Relaxed surfaces of Cu2GeSe3 (Imm2)

Miller indices refer to the conventional cell with roughly a = 4.0 Å, b = 11.7 Å, c = 5.5 Å. A slab's termination, or an adsorbate's site, needn't be the most stable one. Unless it was free, the lattice is the bulk crystal's, which may come from another functional.

A (010) slab with OH added as an adsorbate (Cu8Ge4HOSe12), relaxed in RPBE with the first 16 atoms held:
26
Lattice="4.0953 5.6677 0 -4.0953 5.6677 0 0 0 24.2277" pbc="T T F"
Se 0 1.479 5.788
Se 0 7.147 5.788
Cu -2.048 8.196 6.382
Cu 2.048 8.196 6.382
Ge 0 0.246 7.841
Ge 0 5.914 7.841
Se -2.048 4.377 7.888
Se 2.048 4.377 7.888
Se 0 1.557 9.912
Cu -2.048 2.888 9.874
Cu 2.048 2.888 9.874
Se 0 7.224 9.912
Se -2.048 4.391 11.816
Se 2.048 4.391 11.816
Cu 0 0.055 11.853
Cu 0 5.722 11.853
Se 0.037 1.665 13.591
Ge 2.029 3.089 13.871
Se -0.066 7.261 13.851
Ge -2.071 3.092 14.42
Cu -0.293 5.412 15.388
Cu 3.616 5.912 15.506
Se 1.787 4.301 15.909
O 2.51 7.613 15.945
Se -2.49 4.862 16.082
H 1.927 7.769 16.71

A (010) slab with OH added as an adsorbate (Cu8Ge4HOSe12), relaxed in RPBE with the first 16 atoms held:
26
Lattice="4.0953 5.6677 0 -4.0953 5.6677 0 0 0 24.2277" pbc="T T F"
Se 0 1.479 5.788
Se 0 7.147 5.788
Cu -2.048 8.196 6.382
Cu 2.048 8.196 6.382
Ge 0 0.246 7.841
Ge 0 5.914 7.841
Se -2.048 4.377 7.888
Se 2.048 4.377 7.888
Se 0 1.557 9.912
Cu -2.048 2.888 9.874
Cu 2.048 2.888 9.874
Se 0 7.224 9.912
Se -2.048 4.391 11.816
Se 2.048 4.391 11.816
Cu 0 0.055 11.853
Cu 0 5.722 11.853
Se 0.068 1.566 13.831
Se -0.068 7.234 13.831
Ge -2.048 2.972 13.858
Ge -2.048 8.263 15.223
Cu -0.008 5.392 15.347
Cu 0.008 11.06 15.347
Se -2.048 4.238 15.855
Se 2.048 4.747 16.32
O -2.048 7.217 16.745
H -2.048 7.837 17.499

A (010) slab with OH added as an adsorbate (Cu8Ge4HOSe12), relaxed in RPBE with the first 16 atoms held:
26
Lattice="4.0953 5.6677 0 -4.0953 5.6677 0 0 0 24.2277" pbc="T T F"
Se 0 1.479 5.788
Se 0 7.147 5.788
Cu -2.048 8.196 6.382
Cu 2.048 8.196 6.382
Ge 0 0.246 7.841
Ge 0 5.914 7.841
Se -2.048 4.377 7.888
Se 2.048 4.377 7.888
Se 0 1.557 9.912
Cu -2.048 2.888 9.874
Cu 2.048 2.888 9.874
Se 0 7.224 9.912
Se -2.048 4.391 11.816
Se 2.048 4.391 11.816
Cu 0 0.055 11.853
Cu 0 5.722 11.853
Se 0 1.49 13.868
Ge -2.019 3.055 13.874
Ge 2.02 3.055 13.874
Se 0 7.195 13.861
Cu -0.001 5.312 15.394
Se -2.08 4.291 15.92
Se 2.078 4.291 15.919
Cu 0 11.301 16.116
O -0.003 1.277 17.434
H -0.002 0.906 18.332

A (010) slab with O added as an adsorbate (Cu8Ge4OSe12), relaxed in RPBE with the first 16 atoms held:
25
Lattice="4.0953 5.6677 0 -4.0953 5.6677 0 0 0 24.2277" pbc="T T F"
Se 0 1.479 5.788
Se 0 7.147 5.788
Cu -2.048 8.196 6.382
Cu 2.048 8.196 6.382
Ge 0 0.246 7.841
Ge 0 5.914 7.841
Se -2.048 4.377 7.888
Se 2.048 4.377 7.888
Se 0 1.557 9.912
Cu -2.048 2.888 9.874
Cu 2.048 2.888 9.874
Se 0 7.224 9.912
Se -2.048 4.391 11.816
Se 2.048 4.391 11.816
Cu 0 0.055 11.853
Cu 0 5.722 11.853
Se 0.039 1.494 13.832
Ge -2.048 2.922 13.812
Se -0.039 7.162 13.832
Ge 2.048 3.107 13.887
O -2.048 3.291 15.612
Cu 0.056 5.578 15.622
Cu -0.056 11.246 15.622
Se 2.048 4.317 15.97
Se -2.048 4.944 16.491

A (010) slab with O added as an adsorbate (Cu8Ge4OSe12), relaxed in RPBE with the first 16 atoms held:
25
Lattice="4.0953 5.6677 0 -4.0953 5.6677 0 0 0 24.2277" pbc="T T F"
Se 0 1.479 5.788
Se 0 7.147 5.788
Cu -2.048 8.196 6.382
Cu 2.048 8.196 6.382
Ge 0 0.246 7.841
Ge 0 5.914 7.841
Se -2.048 4.377 7.888
Se 2.048 4.377 7.888
Se 0 1.557 9.912
Cu -2.048 2.888 9.874
Cu 2.048 2.888 9.874
Se 0 7.224 9.912
Se -2.048 4.391 11.816
Se 2.048 4.391 11.816
Cu 0 0.055 11.853
Cu 0 5.722 11.853
Se 0.03 1.533 13.83
Se -0.041 7.229 13.807
Ge -2.038 3.05 13.881
Ge 2.07 3.161 13.964
Cu 0.135 11.057 15.329
Cu -0.294 5.707 15.568
Se -2.015 4.186 15.999
Se 2.43 4.212 16.316
O 1.23 5.404 16.743

A (010) slab with O added as an adsorbate (Cu8Ge4OSe12), relaxed in RPBE with the first 16 atoms held:
25
Lattice="4.0953 5.6677 0 -4.0953 5.6677 0 0 0 24.2277" pbc="T T F"
Se 0 1.479 5.788
Se 0 7.147 5.788
Cu -2.048 8.196 6.382
Cu 2.048 8.196 6.382
Ge 0 0.246 7.841
Ge 0 5.914 7.841
Se -2.048 4.377 7.888
Se 2.048 4.377 7.888
Se 0 1.557 9.912
Cu -2.048 2.888 9.874
Cu 2.048 2.888 9.874
Se 0 7.224 9.912
Se -2.048 4.391 11.816
Se 2.048 4.391 11.816
Cu 0 0.055 11.853
Cu 0 5.722 11.853
Se 0.008 1.55 13.839
Se -0.008 7.217 13.839
Ge -2.048 3.069 13.9
Ge 2.048 3.164 13.922
Cu -3.951 5.469 15.44
Cu -0.144 5.469 15.44
Se -2.048 4.202 16.039
Se 2.048 4.642 16.082
O 2.048 3.556 17.368
